Relaxed surfaces of NaTiVO4 (Pnma)

Miller indices refer to the conventional cell with roughly a = 9.2 Å, b = 2.9 Å, c = 10.7 Å. A slab's termination, or an adsorbate's site, needn't be the most stable one. Unless it was free, the lattice is the bulk crystal's, which may come from another functional.

A (001) slab (8 Na, 32 O, 8 Ti and 8 V atoms), relaxed in r2SCAN:
56
Lattice="5.8792 0 0 -0.0885 9.1885 0 0 0 24.719" pbc="T T F"
O 2.103 9.039 7.499
O 5.043 9.039 7.499
O 0.599 6.555 8.142
O 3.538 6.555 8.142
Na 2.201 2.207 8.196
Na 5.141 2.207 8.196
Ti 0.624 8.426 8.469
Ti 3.563 8.426 8.469
O 0.725 3.941 8.746
O 3.665 3.941 8.746
V 2.097 5.345 8.695
V 5.036 5.345 8.695
O 0.732 1.034 9.553
O 3.671 1.034 9.553
O 2.11 8.146 9.927
O 5.049 8.146 9.927
O 2.194 5.297 10.529
O 5.133 5.297 10.529
Ti 2.212 0.683 10.836
Ti 5.151 0.683 10.836
V 0.726 3.94 10.789
V 3.665 3.94 10.789
O 2.204 2.611 11.249
O 5.143 2.611 11.249
Na 0.681 6.947 11.373
Na 3.62 6.947 11.373
O 0.742 0.146 12.02
O 3.681 0.146 12.02
O 0.698 4.74 12.699
O 3.637 4.74 12.699
Na 0.725 2.353 13.346
Na 3.665 2.353 13.346
O 2.159 7.205 13.47
O 5.099 7.205 13.47
Ti 2.167 5.277 13.883
Ti 5.107 5.277 13.883
V 0.682 8.535 13.93
V 3.621 8.535 13.93
O 2.238 0.703 14.19
O 5.177 0.703 14.19
O 2.154 3.552 14.792
O 5.094 3.552 14.792
O 0.688 5.628 15.166
O 3.627 5.628 15.166
V 2.141 0.751 16.024
V 5.08 0.751 16.024
O 0.681 8.536 15.973
O 3.621 8.536 15.973
Ti 0.668 3.832 16.25
Ti 3.607 3.832 16.25
Na 2.157 6.802 16.523
Na 5.097 6.802 16.523
O 0.643 1.961 16.577
O 3.582 1.961 16.577
O 2.147 4.445 17.22
O 5.087 4.445 17.22
